Relaxed crystal structures

Ca2AlVO5 (Cm), relaxed in r2SCAN+U:
{"group": "Cm", "cell": {"a": 7.718, "b": 14.327, "c": 5.347, "beta": 133.24}, "sites": [["Ca", "4b", 0, 0.1401, 0], ["Ca", "4b", 0.064, 0.3597, 0.0598], ["Al", "2a", 0.1081, 0, 0.5717], ["Al", "2a", 0.4563, 0, 0.4181], ["V", "4b", 0.032, 0.25, 0.5406], ["O", "2a", 0.1805, 0, 0.3141], ["O", "2a", 0.3826, 0, 0.0158], ["O", "4b", 0.1032, 0.3961, 0.632], ["O", "4b", 0.2797, 0.235, 0.5362], ["O", "4b", 0.2844, 0.2344, 0.0405], ["O", "4b", 0.4601, 0.3959, 0.4883]]}
